Relaxed structures: Pm-3m ZrRu(100) on Fm-3m CaS(100)

8 cells of ZrRu(100) on 5 of CaS(100), with [01-1] along [01-3]; the film is strained by −2.4% and −2.4% in the plane and +1.3% along its normal. The learned potential PET-MAD placed the film on the substrate, for up to three pairs of terminations. DFT then relaxed up to 6 Å on each side of the interface, with the rest of the substrate held and the rest of the film rigid, and the same atoms of each slab alone.

The interface (35 Ca, 32 Ru, 35 S and 32 Zr atoms), relaxed in r2SCAN+rVV10:
134
Lattice="4.0193 8.0386 0 -8.0386 4.0193 0 0 0 44.8" pbc="T T F"
S -2.006 2.008 7.041
S -6.026 6.027 7.041
S -2.006 6.027 7.041
S 2.013 6.027 7.041
S -2.006 10.046 7.041
Ca -4.016 4.017 7.123
Ca 0.003 4.017 7.123
Ca -4.016 8.036 7.123
Ca 0.003 8.036 7.123
Ca -4.016 12.055 7.123
S 0 -0.001 9.916
Ca -2.007 2.009 9.881
S -4.019 4.019 9.916
S 0 4.019 9.916
Ca -6.027 6.028 9.881
Ca -2.007 6.028 9.881
Ca 2.012 6.028 9.881
S -4.019 8.038 9.916
S 0 8.038 9.916
Ca -2.007 10.047 9.881
Ca 0 0 12.739
S -2.01 2.01 12.739
Ca -4.019 4.019 12.739
Ca 0 4.019 12.739
S -6.029 6.029 12.739
S -2.01 6.029 12.739
S 2.01 6.029 12.739
Ca -4.019 8.039 12.739
Ca 0 8.039 12.739
S -2.01 10.048 12.739
S 0 0 15.581
Ca -2.01 2.01 15.581
S -4.019 4.019 15.581
S 0 4.019 15.581
Ca -6.029 6.029 15.581
Ca -2.01 6.029 15.581
Ca 2.01 6.029 15.581
S -4.019 8.039 15.581
S 0 8.039 15.581
Ca -2.01 10.048 15.581
Ca 0 0 18.423
S -2.01 2.01 18.423
Ca -4.019 4.019 18.423
Ca 0 4.019 18.423
S -6.029 6.029 18.423
S -2.01 6.029 18.423
S 2.01 6.029 18.423
Ca -4.019 8.039 18.423
Ca 0 8.039 18.423
S -2.01 10.048 18.423
S -3.997 4.048 21.239
S -0.008 3.991 21.238
Ca 2.034 6.014 21.241
S 0.007 8.039 21.235
Ca -2.02 10.064 21.239
S -0.013 0.038 21.269
Ca -2.032 2.005 21.282
Ca -6.022 6.029 21.264
Ca -1.974 6.035 21.282
S -3.992 8.001 21.268
Ca 0.134 3.926 24.007
Ca -4.131 4.111 24.01
S 2.031 5.955 23.967
Ca 0.014 8.04 24.042
S -2.004 10.122 23.965
Ca 3.928 7.934 24.133
Ca -3.9 8.145 24.131
S -2.16 2.068 24.345
S -6.013 6.031 24.286
S -1.831 5.974 24.347
Ru 2.417 5.642 26.332
Ru -2.374 10.438 26.332
Ru 0.663 1.609 26.373
Ru -4.636 6.43 26.371
Ru -1.647 7.369 26.388
Ru 1.692 8.71 26.387
Ru -3.31 3.36 26.492
Ru -0.66 4.681 26.495
Zr 3.586 7.532 27.709
Zr -3.538 8.547 27.709
Zr 1.522 3.566 27.766
Zr -5.493 4.474 27.765
Zr 0.519 6.573 27.775
Zr -0.471 9.507 27.773
Zr -1.417 2.515 27.881
Zr -2.554 5.525 27.882
Ru 0.541 1.501 29.538
Ru 2.536 5.541 29.508
Ru -4.511 6.54 29.539
Ru -1.498 7.554 29.54
Ru 1.547 8.525 29.539
Ru -2.487 10.539 29.508
Ru -3.503 3.506 29.568
Ru -0.467 4.534 29.568
Zr -1.479 2.508 31.137
Zr 1.536 3.522 31.108
Zr -5.506 4.519 31.108
Zr -2.491 5.533 31.137
Zr 0.53 6.536 31.11
Zr 3.545 7.531 31.093
Zr -3.495 8.548 31.093
Zr -0.481 9.543 31.11
Ru 0.527 1.509 32.784
Ru -3.492 3.518 32.784
Ru -0.477 4.523 32.784
Ru 2.537 5.528 32.784
Ru -4.497 6.533 32.784
Ru -1.482 7.537 32.784
Ru 1.532 8.542 32.784
Ru -2.487 10.552 32.784
Zr -1.48 2.515 34.429
Zr 1.535 3.52 34.429
Zr -5.499 4.525 34.429
Zr -2.485 5.53 34.429
Zr 0.53 6.535 34.429
Zr 3.544 7.54 34.429
Zr -3.489 8.545 34.429
Zr -0.475 9.549 34.429
Ru 0.526 1.508 36.132
Ru -3.494 3.517 36.132
Ru -0.479 4.522 36.132
Ru 2.535 5.527 36.132
Ru -4.498 6.532 36.132
Ru -1.484 7.537 36.132
Ru 1.531 8.542 36.132
Ru -2.489 10.551 36.132
Zr -1.484 2.514 37.76
Zr 1.53 3.519 37.76
Zr -5.503 4.524 37.76
Zr -2.489 5.529 37.76
Zr 0.525 6.534 37.76
Zr 3.54 7.539 37.76
Zr -3.494 8.543 37.76
Zr -0.479 9.548 37.76

The strained slab of Pm-3m ZrRu(100) alone (32 Ru and 32 Zr atoms), relaxed in r2SCAN+rVV10:
64
Lattice="4.0193 8.0386 0 -8.0386 4.0193 0 0 0 25.6" pbc="T T F"
Ru 0.53 1.507 7.199
Ru -3.489 3.518 7.199
Ru -0.474 4.525 7.201
Ru 2.54 5.527 7.202
Ru -4.493 6.534 7.2
Ru -1.479 7.537 7.203
Ru 1.534 8.539 7.201
Ru -2.486 10.549 7.2
Zr -1.479 2.513 8.503
Zr 1.535 3.516 8.507
Zr -5.498 4.522 8.503
Zr -2.484 5.526 8.508
Zr 0.531 6.532 8.51
Zr 3.546 7.538 8.507
Zr -3.489 8.542 8.509
Zr -0.474 9.548 8.507
Ru 0.53 1.508 10.281
Ru -3.489 3.518 10.282
Ru -0.475 4.523 10.28
Ru 2.54 5.527 10.281
Ru -4.494 6.533 10.279
Ru -1.479 7.537 10.281
Ru 1.535 8.542 10.28
Ru -2.484 10.552 10.28
Zr -1.479 2.514 11.836
Zr 1.536 3.519 11.835
Zr -5.498 4.524 11.836
Zr -2.483 5.529 11.836
Zr 0.531 6.533 11.838
Zr 3.545 7.538 11.836
Zr -3.488 8.543 11.837
Zr -0.474 9.547 11.836
Ru 0.531 1.509 13.512
Ru -3.489 3.519 13.512
Ru -0.474 4.524 13.512
Ru 2.54 5.528 13.512
Ru -4.494 6.533 13.512
Ru -1.479 7.538 13.512
Ru 1.536 8.543 13.512
Ru -2.484 10.553 13.512
Zr -1.476 2.516 15.158
Zr 1.538 3.521 15.158
Zr -5.496 4.526 15.158
Zr -2.481 5.531 15.158
Zr 0.533 6.535 15.158
Zr 3.548 7.54 15.158
Zr -3.486 8.545 15.158
Zr -0.472 9.55 15.158
Ru 0.529 1.508 16.86
Ru -3.49 3.518 16.86
Ru -0.476 4.523 16.86
Ru 2.539 5.528 16.86
Ru -4.495 6.532 16.86
Ru -1.481 7.537 16.86
Ru 1.534 8.542 16.86
Ru -2.486 10.552 16.86
Zr -1.481 2.515 18.488
Zr 1.534 3.52 18.488
Zr -5.5 4.525 18.488
Zr -2.486 5.529 18.488
Zr 0.529 6.534 18.488
Zr 3.543 7.539 18.488
Zr -3.491 8.544 18.488
Zr -0.476 9.549 18.488

The interface (35 Ca, 32 Ru, 35 S and 32 Zr atoms), relaxed in r2SCAN+rVV10:
134
Lattice="4.0193 8.0386 0 -8.0386 4.0193 0 0 0 44.8" pbc="T T F"
S -2.006 2.008 6.863
Ca -4.016 4.017 6.944
Ca 0.003 4.017 6.944
S -6.026 6.027 6.863
S -2.006 6.027 6.863
S 2.013 6.027 6.863
Ca -4.016 8.036 6.944
Ca 0.003 8.036 6.944
S -2.006 10.046 6.863
Ca -4.016 12.055 6.944
S 0 -0.001 9.737
Ca -2.007 2.009 9.703
S -4.019 4.019 9.737
S 0 4.019 9.737
Ca -6.027 6.028 9.703
Ca -2.007 6.028 9.703
Ca 2.012 6.028 9.703
S -4.019 8.038 9.737
S 0 8.038 9.737
Ca -2.007 10.047 9.703
Ca 0 0 12.56
S -2.01 2.01 12.56
Ca -4.019 4.019 12.56
Ca 0 4.019 12.56
S -6.029 6.029 12.56
S -2.01 6.029 12.56
S 2.01 6.029 12.56
Ca -4.019 8.039 12.56
Ca 0 8.039 12.56
S -2.01 10.048 12.56
S 0 0 15.402
Ca -2.01 2.01 15.402
S -4.019 4.019 15.402
S 0 4.019 15.402
Ca -6.029 6.029 15.402
Ca -2.01 6.029 15.402
Ca 2.01 6.029 15.402
S -4.019 8.039 15.402
S 0 8.039 15.402
Ca -2.01 10.048 15.402
Ca 0 0 18.244
S -2.01 2.01 18.244
Ca -4.019 4.019 18.244
Ca 0 4.019 18.244
S -6.029 6.029 18.244
S -2.01 6.029 18.244
S 2.01 6.029 18.244
Ca -4.019 8.039 18.244
Ca 0 8.039 18.244
S -2.01 10.048 18.244
Ca -6.029 6.029 21
S 0.011 0.023 21.067
Ca -2.02 2.02 21.083
S -4.042 4.03 21.067
S 0.023 4.008 21.068
Ca -2 6.018 21.083
Ca 2.02 6.038 21.083
S -4.031 8.015 21.068
S 0 8.038 21.116
Ca -2.021 10.039 21.083
Ca -4.04 3.929 23.78
Ca 0.02 4.108 23.78
Ca -3.929 8.018 23.78
Ca 3.928 8.058 23.78
Ca -0.001 8.038 23.888
S -1.991 2.051 24.063
S -2.029 5.986 24.063
S 2.051 6.007 24.064
S -2.053 10.07 24.065
S -6.029 6.028 24.619
Zr -0.044 2.704 26.639
Zr -6.723 3.982 26.638
Zr -3.976 5.332 26.639
Zr -5.335 8.074 26.64
Zr -3.046 2.17 26.697
Zr -0.974 5.867 26.698
Zr 2.178 7.06 26.695
Zr -2.178 9.017 26.696
Ru -1.009 0.97 28.344
Ru -4.988 3.01 28.341
Ru -2.01 4.019 28.32
Ru 0.968 5.028 28.341
Ru -3.011 7.068 28.343
Ru 0 8.038 28.257
Ru -4.019 10.048 28.317
Ru -6.029 6.029 28.384
Zr -3.036 2.013 29.977
Zr -0.013 2.997 29.979
Zr -7.018 4.005 29.978
Zr -4.007 5.041 29.979
Zr -0.984 6.026 29.977
Zr 2.012 7.055 29.976
Zr -5.04 8.052 29.979
Zr -2.012 9.022 29.976
Ru -1.004 1.002 31.619
Ru -5.022 3.016 31.619
Ru -2.01 4.019 31.614
Ru 1.002 5.022 31.619
Ru -6.029 6.029 31.624
Ru -3.016 7.036 31.619
Ru 0 8.038 31.6
Ru -4.019 10.048 31.614
Zr -3.015 2.009 33.297
Zr 0 3.014 33.297
Zr -7.034 4.019 33.297
Zr -4.019 5.024 33.297
Zr -1.005 6.029 33.297
Zr 2.009 7.033 33.297
Zr -5.024 8.038 33.297
Zr -2.01 9.043 33.297
Ru -1.007 1.002 34.874
Ru -5.026 3.011 34.874
Ru -2.012 4.016 34.874
Ru 1.003 5.021 34.874
Ru -6.031 6.026 34.874
Ru -3.016 7.031 34.874
Ru -0.002 8.036 34.874
Ru -4.021 10.045 34.874
Zr -3.014 2.004 36.629
Zr 0 3.009 36.629
Zr -7.033 4.014 36.629
Zr -4.019 5.019 36.629
Zr -1.004 6.024 36.629
Zr 2.01 7.028 36.629
Zr -5.024 8.033 36.629
Zr -2.009 9.038 36.629
Ru -1.006 0.999 37.938
Ru -5.025 3.008 37.938
Ru -2.011 4.013 37.938
Ru 1.004 5.018 37.938
Ru -6.03 6.023 37.938
Ru -3.016 7.027 37.938
Ru -0.001 8.032 37.938
Ru -4.02 10.042 37.938

The strained slab of Pm-3m ZrRu(100) alone (32 Ru and 32 Zr atoms), relaxed in r2SCAN+rVV10:
64
Lattice="4.0193 8.0386 0 -8.0386 4.0193 0 0 0 25.6" pbc="T T F"
Zr -3.008 2.012 7.236
Zr 0.007 3.013 7.235
Zr -7.034 4.017 7.236
Zr -4.02 5.027 7.236
Zr -1.002 6.025 7.236
Zr 2.01 7.034 7.234
Zr -5.021 8.042 7.234
Zr -2.004 9.042 7.237
Ru -1.002 1.005 8.792
Ru -5.021 3.014 8.792
Ru -2.007 4.019 8.794
Ru 1.008 5.024 8.792
Ru -6.026 6.029 8.794
Ru -3.011 7.034 8.792
Ru 0.003 8.038 8.794
Ru -4.016 10.048 8.794
Zr -3.011 2.011 10.488
Zr 0.005 3.012 10.489
Zr -7.031 4.016 10.489
Zr -4.018 5.025 10.488
Zr -1.002 6.026 10.489
Zr 2.011 7.035 10.488
Zr -5.021 8.04 10.488
Zr -2.005 9.041 10.489
Ru -1.002 1.004 12.13
Ru -5.021 3.014 12.13
Ru -2.007 4.019 12.131
Ru 1.008 5.024 12.13
Ru -6.026 6.029 12.131
Ru -3.012 7.033 12.13
Ru 0.003 8.038 12.131
Ru -4.016 10.048 12.131
Zr -3.011 2.009 13.803
Zr 0.003 3.014 13.803
Zr -7.031 4.019 13.803
Zr -4.016 5.024 13.803
Zr -1.002 6.029 13.803
Zr 2.013 7.033 13.803
Zr -5.021 8.038 13.803
Zr -2.006 9.043 13.803
Ru -1.003 1.002 15.379
Ru -5.023 3.011 15.379
Ru -2.008 4.016 15.379
Ru 1.006 5.021 15.379
Ru -6.027 6.026 15.379
Ru -3.013 7.031 15.379
Ru 0.001 8.036 15.379
Ru -4.018 10.045 15.379
Zr -3.011 2.004 17.134
Zr 0.004 3.009 17.134
Zr -7.03 4.014 17.134
Zr -4.016 5.019 17.134
Zr -1.001 6.024 17.134
Zr 2.013 7.028 17.134
Zr -5.02 8.033 17.134
Zr -2.006 9.038 17.134
Ru -1.003 0.999 18.444
Ru -5.022 3.008 18.444
Ru -2.007 4.013 18.444
Ru 1.007 5.018 18.444
Ru -6.027 6.023 18.444
Ru -3.012 7.028 18.444
Ru 0.002 8.032 18.444
Ru -4.017 10.042 18.444
